Relaxed structures: Im-3m Nb(100) on I4/m Hf5Te4(110)

10 cells of Nb(100) on 4 of Hf5Te4(110), with [02-1] along [001]; the film is strained by +2.5% and +2.4% in the plane and −2.6% along its normal. The learned potential PET-MAD placed the film on the substrate, for up to three pairs of terminations. DFT then relaxed up to 6 Å on each side of the interface, with the rest of the substrate held and the rest of the film rigid, and the same atoms of each slab alone.

The interface (Hf40Nb70Te32), relaxed in r2SCAN+rVV10:
142
Lattice="-7.5469 0 0 0 -15.0812 0 0 0 38.4" pbc="T T F"
Te -5.662 -9.242 7.193
Te -1.888 -9.242 7.193
Te -3.775 -1.701 7.193
Te -0.001 -1.701 7.193
Hf -5.664 -14.652 7.611
Hf -1.891 -14.652 7.611
Hf -3.777 -7.111 7.611
Hf -0.004 -7.111 7.611
Te -3.774 -12.519 7.912
Te -0.001 -12.519 7.912
Te -5.661 -4.979 7.912
Te -1.887 -4.979 7.912
Hf -3.774 -9.988 9.295
Hf 0 -9.988 9.295
Hf -5.66 -2.447 9.295
Hf -1.887 -2.447 9.295
Hf -5.664 -7.547 9.804
Hf -1.891 -7.547 9.804
Hf -3.777 -0.007 9.804
Hf -0.004 -0.007 9.804
Hf -5.66 -12.655 10.163
Hf -1.887 -12.655 10.163
Hf -3.773 -5.115 10.163
Hf 0 -5.115 10.163
Te -5.66 -10.077 11.515
Te -1.887 -10.077 11.515
Te -3.773 -2.537 11.515
Te 0 -2.537 11.515
Hf -3.773 -7.977 12.182
Hf 0 -7.977 12.182
Hf -5.66 -0.436 12.182
Hf -1.887 -0.436 12.182
Te -3.774 -13.32 12.291
Te 0 -13.32 12.291
Te -5.66 -5.779 12.291
Te -1.887 -5.779 12.291
Te -3.773 -9.302 14.758
Te 0 -9.302 14.758
Te -5.66 -1.761 14.758
Te -1.887 -1.761 14.758
Hf -3.773 -14.645 14.867
Hf 0 -14.645 14.867
Hf -5.66 -7.104 14.867
Hf -1.887 -7.104 14.867
Te -1.841 -12.514 15.431
Te -0.007 -4.981 15.393
Te -3.811 -4.993 15.499
Te -5.66 -12.539 15.622
Hf -7.505 -2.453 16.842
Hf -5.808 -9.953 16.938
Hf -3.744 -2.43 16.865
Hf -1.837 -9.964 16.971
Hf -1.826 -15.057 17.314
Hf -3.828 -7.53 17.296
Hf -0.054 -7.548 17.273
Hf -5.619 -0.037 17.27
Hf -1.849 -5.059 17.587
Hf -3.558 -12.621 17.677
Hf -5.794 -5.128 17.651
Hf -0.13 -12.543 17.776
Te -1.782 -2.5 19.026
Te -3.892 -10.129 19.1
Te -5.636 -2.63 19.051
Te -0.039 -9.919 19.418
Te -5.527 -13.3 19.538
Te -3.797 -5.484 19.638
Hf -2.287 -7.965 19.846
Hf -5.564 -7.771 19.825
Te -0.231 -5.895 19.763
Hf -7.295 -0.44 19.754
Hf -3.735 -0.618 19.878
Te -1.823 -13.434 20.059
Nb -2.117 -10.891 21.559
Nb -7.097 -12.442 21.707
Nb -4.976 -9.701 21.808
Nb -2.29 -3.328 21.792
Nb -5.544 -1.913 21.847
Nb -4.102 -13.671 21.884
Nb -0.399 -8.036 21.872
Nb -6.382 -4.866 21.871
Nb -1.189 -0.354 22.062
Nb -3.555 -6.467 22.168
Nb -5.883 -7.242 23.349
Nb -3.231 -1.157 23.339
Nb -6.239 -14.713 23.35
Nb -1.65 -13.125 23.386
Nb -4.545 -11.652 23.446
Nb -7.467 -10.268 23.381
Nb -2.829 -8.77 23.367
Nb -1.313 -5.673 23.367
Nb -4.431 -4.139 23.449
Nb -0.065 -2.684 23.359
Nb -3.848 -13.976 25.006
Nb -6.854 -12.486 24.992
Nb -2.222 -10.949 24.988
Nb -5.215 -9.458 25.021
Nb -0.67 -7.962 24.982
Nb -6.763 -4.943 24.988
Nb -2.244 -3.447 24.982
Nb -5.338 -1.896 24.974
Nb -0.807 -0.4 25.034
Nb -3.702 -6.487 25.072
Nb -6.03 -14.754 26.588
Nb -1.502 -13.246 26.588
Nb -4.521 -11.738 26.588
Nb -7.54 -10.229 26.588
Nb -3.012 -8.721 26.588
Nb -6.03 -7.213 26.588
Nb -1.502 -5.705 26.588
Nb -4.521 -4.197 26.588
Nb -7.54 -2.689 26.588
Nb -3.012 -1.181 26.588
Nb -3.765 -13.999 28.209
Nb -6.784 -12.491 28.209
Nb -2.255 -10.982 28.209
Nb -5.274 -9.474 28.209
Nb -0.746 -7.966 28.209
Nb -3.765 -6.458 28.209
Nb -6.784 -4.95 28.209
Nb -2.255 -3.442 28.209
Nb -5.274 -1.934 28.209
Nb -0.746 -0.426 28.209
Nb -6.032 -14.757 29.849
Nb -1.504 -13.249 29.849
Nb -4.523 -11.741 29.849
Nb -7.542 -10.232 29.849
Nb -3.014 -8.724 29.849
Nb -6.032 -7.216 29.849
Nb -1.504 -5.708 29.849
Nb -4.523 -4.2 29.849
Nb -7.542 -2.692 29.849
Nb -3.014 -1.184 29.849
Nb -3.771 -14.009 31.252
Nb -6.79 -12.501 31.252
Nb -2.262 -10.993 31.252
Nb -5.28 -9.484 31.252
Nb -0.752 -7.976 31.252
Nb -3.771 -6.468 31.252
Nb -6.79 -4.96 31.252
Nb -2.262 -3.452 31.252
Nb -5.28 -1.944 31.252
Nb -0.752 -0.436 31.252

The strained slab of Im-3m Nb(100) alone (Nb70), relaxed in r2SCAN+rVV10:
70
Lattice="-7.5469 0 0 0 -15.0812 0 0 0 22.4" pbc="T T F"
Nb -3.769 -14.079 6.59
Nb -6.788 -12.57 6.59
Nb -2.26 -11.062 6.59
Nb -5.279 -9.554 6.59
Nb -0.751 -8.046 6.59
Nb -3.769 -6.538 6.59
Nb -6.788 -5.03 6.59
Nb -2.26 -3.522 6.59
Nb -5.279 -2.014 6.59
Nb -0.751 -0.505 6.59
Nb -6.033 -14.83 7.954
Nb -1.505 -13.322 7.954
Nb -4.524 -11.814 7.954
Nb -7.542 -10.305 7.954
Nb -3.014 -8.797 7.954
Nb -6.033 -7.289 7.954
Nb -1.505 -5.781 7.954
Nb -4.524 -4.273 7.954
Nb -7.542 -2.765 7.954
Nb -3.014 -1.257 7.954
Nb -3.768 -14.074 9.595
Nb -6.787 -12.566 9.595
Nb -2.259 -11.057 9.595
Nb -5.277 -9.549 9.595
Nb -0.749 -8.041 9.595
Nb -3.768 -6.533 9.595
Nb -6.787 -5.025 9.595
Nb -2.259 -3.517 9.595
Nb -5.277 -2.009 9.595
Nb -0.749 -0.501 9.595
Nb -6.03 -14.827 11.196
Nb -1.502 -13.319 11.196
Nb -4.521 -11.811 11.196
Nb -7.539 -10.303 11.196
Nb -3.011 -8.794 11.196
Nb -6.03 -7.286 11.196
Nb -1.502 -5.778 11.196
Nb -4.521 -4.27 11.196
Nb -7.539 -2.762 11.196
Nb -3.011 -1.254 11.196
Nb -3.764 -14.072 12.818
Nb -6.783 -12.564 12.818
Nb -2.255 -11.056 12.818
Nb -5.274 -9.547 12.818
Nb -0.746 -8.039 12.818
Nb -3.764 -6.531 12.818
Nb -6.783 -5.023 12.818
Nb -2.255 -3.515 12.818
Nb -5.274 -2.007 12.818
Nb -0.746 -0.499 12.818
Nb -6.032 -14.83 14.456
Nb -1.504 -13.322 14.456
Nb -4.523 -11.814 14.456
Nb -7.541 -10.305 14.456
Nb -3.013 -8.797 14.456
Nb -6.032 -7.289 14.456
Nb -1.504 -5.781 14.456
Nb -4.523 -4.273 14.456
Nb -7.541 -2.765 14.456
Nb -3.013 -1.257 14.456
Nb -3.771 -14.082 15.86
Nb -6.789 -12.574 15.86
Nb -2.261 -11.066 15.86
Nb -5.28 -9.557 15.86
Nb -0.752 -8.049 15.86
Nb -3.771 -6.541 15.86
Nb -6.789 -5.033 15.86
Nb -2.261 -3.525 15.86
Nb -5.28 -2.017 15.86
Nb -0.752 -0.509 15.86
